Relaxed surfaces of Rh2NaO4 (Pmmn)

Miller indices refer to the conventional cell with roughly a = 6.1 Å, b = 10.9 Å, c = 5.3 Å. A slab's termination, or an adsorbate's site, needn't be the most stable one. Unless it was free, the lattice is the bulk crystal's, which may come from another functional.

A (010) slab with O added as an adsorbate (8 Na, 33 O and 16 Rh atoms), relaxed in RPBE with the first 38 atoms held:
57
Lattice="6.2232 0 0 0 10.7648 0 0 0 26.2567" pbc="T T F"
Na 4.667 0.969 6.553
Na 1.556 6.324 6.572
O 0.001 1.853 7.999
O 3.111 1.853 7.999
O 1.556 4.542 8.027
O 0.014 7.239 8.003
O 3.097 7.239 8.003
O 4.667 9.946 7.975
O 4.667 4.562 8.082
O 1.556 9.917 8.137
Rh 3.122 0.061 9.031
Rh 6.213 0.061 9.031
Rh 1.556 2.744 9.005
Rh 4.667 2.763 8.993
Rh 3.117 5.446 9.031
Rh 6.218 5.446 9.031
Rh 1.556 8.125 9.049
Rh 4.667 8.147 8.959
O 1.556 0.954 9.984
O 4.667 0.985 10
O 0.011 3.638 10.025
O 3.1 3.638 10.025
O 1.556 6.32 10.017
O 4.667 6.385 9.971
O 3.131 9.02 10.033
O 6.203 9.02 10.033
Na 4.667 2.561 11.892
Na 1.556 4.653 11.878
Na 4.667 7.944 11.864
Na 1.556 10.035 11.879
O 1.556 0.937 13.74
O 3.131 3.638 13.724
O 6.203 3.638 13.724
O 0.011 9.02 13.731
O 3.1 9.02 13.731
O 4.667 1.003 13.786
O 1.556 6.337 13.772
O 4.667 6.367 13.757
Rh 3.116 0.055 14.748
Rh 6.22 0.059 14.748
Rh 1.557 2.725 14.685
Rh 3.13 5.457 14.709
Rh 4.667 2.767 14.798
Rh 6.201 5.453 14.765
Rh 1.56 8.132 14.754
Rh 4.663 8.147 14.783
O 0.017 1.85 15.736
O 3.092 1.843 15.73
O 6.22 7.246 15.683
O 1.553 9.924 15.689
O 4.671 9.94 15.688
O 1.582 4.52 15.778
O 4.653 4.588 15.765
O 3.116 7.232 15.759
O 1.675 4.452 17.244
Na 1.538 2.122 17.46
Na 3.595 5.779 17.497

A (010) slab with O added as an adsorbate (8 Na, 33 O and 16 Rh atoms), relaxed in RPBE with the first 38 atoms held:
57
Lattice="6.2232 0 0 0 10.7648 0 0 0 26.2567" pbc="T T F"
Na 4.667 0.969 6.553
Na 1.556 6.324 6.572
O 0.001 1.853 7.999
O 3.111 1.853 7.999
O 1.556 4.542 8.027
O 0.014 7.239 8.003
O 3.097 7.239 8.003
O 4.667 9.946 7.975
O 4.667 4.562 8.082
O 1.556 9.917 8.137
Rh 3.122 0.061 9.031
Rh 6.213 0.061 9.031
Rh 1.556 2.744 9.005
Rh 4.667 2.763 8.993
Rh 3.117 5.446 9.031
Rh 6.218 5.446 9.031
Rh 1.556 8.125 9.049
Rh 4.667 8.147 8.959
O 1.556 0.954 9.984
O 4.667 0.985 10
O 0.011 3.638 10.025
O 3.1 3.638 10.025
O 1.556 6.32 10.017
O 4.667 6.385 9.971
O 3.131 9.02 10.033
O 6.203 9.02 10.033
Na 4.667 2.561 11.892
Na 1.556 4.653 11.878
Na 4.667 7.944 11.864
Na 1.556 10.035 11.879
O 1.556 0.937 13.74
O 3.131 3.638 13.724
O 6.203 3.638 13.724
O 0.011 9.02 13.731
O 3.1 9.02 13.731
O 4.667 1.003 13.786
O 1.556 6.337 13.772
O 4.667 6.367 13.757
Rh 3.114 0.067 14.729
Rh 6.219 0.069 14.73
Rh 1.557 2.737 14.713
Rh 3.132 5.433 14.747
Rh 6.211 5.441 14.724
Rh 4.67 2.762 14.801
Rh 1.543 8.136 14.758
Rh 4.675 8.144 14.784
O 1.554 4.527 15.607
O 0.006 7.241 15.743
O 1.547 9.931 15.724
O 4.673 9.952 15.651
O 0.019 1.854 15.757
O 3.097 1.854 15.76
O 4.677 4.552 15.786
O 3.096 7.241 15.829
Na 1.575 0.9 17.231
O 3.093 7.229 17.25
Na 5.103 6.169 17.448

A (010) slab with O added as an adsorbate (8 Na, 33 O and 16 Rh atoms), relaxed in RPBE with the first 38 atoms held:
57
Lattice="6.2232 0 0 0 10.7648 0 0 0 26.2567" pbc="T T F"
Na 4.667 0.969 6.553
Na 1.556 6.324 6.572
O 0.001 1.853 7.999
O 3.111 1.853 7.999
O 1.556 4.542 8.027
O 0.014 7.239 8.003
O 3.097 7.239 8.003
O 4.667 9.946 7.975
O 4.667 4.562 8.082
O 1.556 9.917 8.137
Rh 3.122 0.061 9.031
Rh 6.213 0.061 9.031
Rh 1.556 2.744 9.005
Rh 4.667 2.763 8.993
Rh 3.117 5.446 9.031
Rh 6.218 5.446 9.031
Rh 1.556 8.125 9.049
Rh 4.667 8.147 8.959
O 1.556 0.954 9.984
O 4.667 0.985 10
O 0.011 3.638 10.025
O 3.1 3.638 10.025
O 1.556 6.32 10.017
O 4.667 6.385 9.971
O 3.131 9.02 10.033
O 6.203 9.02 10.033
Na 4.667 2.561 11.892
Na 1.556 4.653 11.878
Na 4.667 7.944 11.864
Na 1.556 10.035 11.879
O 1.556 0.937 13.74
O 3.131 3.638 13.724
O 6.203 3.638 13.724
O 0.011 9.02 13.731
O 3.1 9.02 13.731
O 4.667 1.003 13.786
O 1.556 6.337 13.772
O 4.667 6.367 13.757
Rh 3.115 0.076 14.74
Rh 6.219 0.076 14.74
Rh 1.556 2.749 14.714
Rh 3.126 5.441 14.747
Rh 6.208 5.441 14.747
Rh 4.667 8.127 14.742
Rh 4.667 2.769 14.808
Rh 1.556 8.119 14.752
O 1.556 4.532 15.623
O 0.032 1.863 15.748
O 3.08 1.863 15.748
O 4.667 4.561 15.738
O 3.119 7.229 15.748
O 6.216 7.229 15.748
O 1.556 9.937 15.686
O 4.667 9.919 15.822
Na 1.556 0.859 17.278
O 4.667 9.909 17.26
Na 4.667 7.581 17.498

A (010) slab with Cl added as an adsorbate (1 Cl, 8 Na, 32 O and 16 Rh atoms), relaxed in RPBE with the first 38 atoms held:
57
Lattice="6.2232 0 0 0 10.7648 0 0 0 26.2567" pbc="T T F"
Na 4.667 0.969 6.553
Na 1.556 6.324 6.572
O 0.001 1.853 7.999
O 3.111 1.853 7.999
O 1.556 4.542 8.027
O 0.014 7.239 8.003
O 3.097 7.239 8.003
O 4.667 9.946 7.975
O 4.667 4.562 8.082
O 1.556 9.917 8.137
Rh 3.122 0.061 9.031
Rh 6.213 0.061 9.031
Rh 1.556 2.744 9.005
Rh 4.667 2.763 8.993
Rh 3.117 5.446 9.031
Rh 6.218 5.446 9.031
Rh 1.556 8.125 9.049
Rh 4.667 8.147 8.959
O 1.556 0.954 9.984
O 4.667 0.985 10
O 0.011 3.638 10.025
O 3.1 3.638 10.025
O 1.556 6.32 10.017
O 4.667 6.385 9.971
O 3.131 9.02 10.033
O 6.203 9.02 10.033
Na 4.667 2.561 11.892
Na 1.556 4.653 11.878
Na 4.667 7.944 11.864
Na 1.556 10.035 11.879
O 1.556 0.937 13.74
O 3.131 3.638 13.724
O 6.203 3.638 13.724
O 0.011 9.02 13.731
O 3.1 9.02 13.731
O 4.667 1.003 13.786
O 1.556 6.337 13.772
O 4.667 6.367 13.757
Rh 1.556 2.736 14.694
Rh 3.128 5.446 14.744
Rh 6.209 5.449 14.72
Rh 3.112 0.07 14.756
Rh 6.221 0.066 14.754
Rh 4.666 2.768 14.802
Rh 1.547 8.124 14.757
Rh 4.675 8.136 14.789
O 1.549 4.528 15.616
O 0.023 1.865 15.728
O 3.086 1.87 15.747
O 3.107 7.237 15.68
O 1.557 9.92 15.661
O 4.665 9.939 15.663
O 4.677 4.575 15.758
O 6.22 7.215 15.766
Na 1.53 2.436 17.703
Na 5.568 5.789 17.75
Cl 0.664 4.232 19.322

A (010) slab with Cl added as an adsorbate (1 Cl, 8 Na, 32 O and 16 Rh atoms), relaxed in RPBE with the first 38 atoms held:
57
Lattice="6.2232 0 0 0 10.7648 0 0 0 26.2567" pbc="T T F"
Na 4.667 0.969 6.553
Na 1.556 6.324 6.572
O 0.001 1.853 7.999
O 3.111 1.853 7.999
O 1.556 4.542 8.027
O 0.014 7.239 8.003
O 3.097 7.239 8.003
O 4.667 9.946 7.975
O 4.667 4.562 8.082
O 1.556 9.917 8.137
Rh 3.122 0.061 9.031
Rh 6.213 0.061 9.031
Rh 1.556 2.744 9.005
Rh 4.667 2.763 8.993
Rh 3.117 5.446 9.031
Rh 6.218 5.446 9.031
Rh 1.556 8.125 9.049
Rh 4.667 8.147 8.959
O 1.556 0.954 9.984
O 4.667 0.985 10
O 0.011 3.638 10.025
O 3.1 3.638 10.025
O 1.556 6.32 10.017
O 4.667 6.385 9.971
O 3.131 9.02 10.033
O 6.203 9.02 10.033
Na 4.667 2.561 11.892
Na 1.556 4.653 11.878
Na 4.667 7.944 11.864
Na 1.556 10.035 11.879
O 1.556 0.937 13.74
O 3.131 3.638 13.724
O 6.203 3.638 13.724
O 0.011 9.02 13.731
O 3.1 9.02 13.731
O 4.667 1.003 13.786
O 1.556 6.337 13.772
O 4.667 6.367 13.757
Rh 1.553 2.736 14.708
Rh 3.119 5.45 14.736
Rh 6.214 5.447 14.729
Rh 3.116 0.064 14.755
Rh 6.221 0.07 14.76
Rh 4.67 2.764 14.796
Rh 1.558 8.123 14.757
Rh 4.665 8.144 14.772
O 1.553 9.919 15.641
O 3.095 1.867 15.675
O 1.55 4.523 15.667
O 4.668 4.576 15.723
O 3.123 7.231 15.748
O 6.211 7.232 15.717
O 4.672 9.937 15.677
O 0.017 1.871 15.757
Na 4.618 6.472 17.62
Na 0.534 3.299 17.696
Cl 5.656 4.898 19.359

A (010) slab (8 Na, 32 O and 16 Rh atoms), relaxed in RPBE with the first 38 atoms held:
56
Lattice="6.2232 0 0 0 10.7648 0 0 0 26.2567" pbc="T T F"
Na 4.667 0.969 6.553
Na 1.556 6.324 6.572
O 0.001 1.853 7.999
O 3.111 1.853 7.999
O 1.556 4.542 8.027
O 0.014 7.239 8.003
O 3.097 7.239 8.003
O 4.667 9.946 7.975
O 4.667 4.562 8.082
O 1.556 9.917 8.137
Rh 3.122 0.061 9.031
Rh 6.213 0.061 9.031
Rh 1.556 2.744 9.005
Rh 4.667 2.763 8.993
Rh 3.117 5.446 9.031
Rh 6.218 5.446 9.031
Rh 1.556 8.125 9.049
Rh 4.667 8.147 8.959
O 1.556 0.954 9.984
O 4.667 0.985 10
O 0.011 3.638 10.025
O 3.1 3.638 10.025
O 1.556 6.32 10.017
O 4.667 6.385 9.971
O 3.131 9.02 10.033
O 6.203 9.02 10.033
Na 4.667 2.561 11.892
Na 1.556 4.653 11.878
Na 4.667 7.944 11.864
Na 1.556 10.035 11.879
O 1.556 0.937 13.74
O 3.131 3.638 13.724
O 6.203 3.638 13.724
O 0.011 9.02 13.731
O 3.1 9.02 13.731
O 4.667 1.003 13.786
O 1.556 6.337 13.772
O 4.667 6.367 13.757
Rh 3.116 0.063 14.727
Rh 6.219 0.063 14.727
Rh 1.556 2.743 14.708
Rh 3.121 5.444 14.727
Rh 6.214 5.444 14.727
Rh 4.668 2.764 14.797
Rh 1.556 8.126 14.752
Rh 4.667 8.145 14.764
O 1.556 4.534 15.622
O 1.556 9.923 15.734
O 4.667 9.947 15.671
O 0.015 1.855 15.755
O 3.097 1.856 15.754
O 4.668 4.565 15.78
O 0.002 7.236 15.76
O 3.111 7.235 15.762
Na 1.556 0.939 17.185
Na 4.669 6.353 17.205
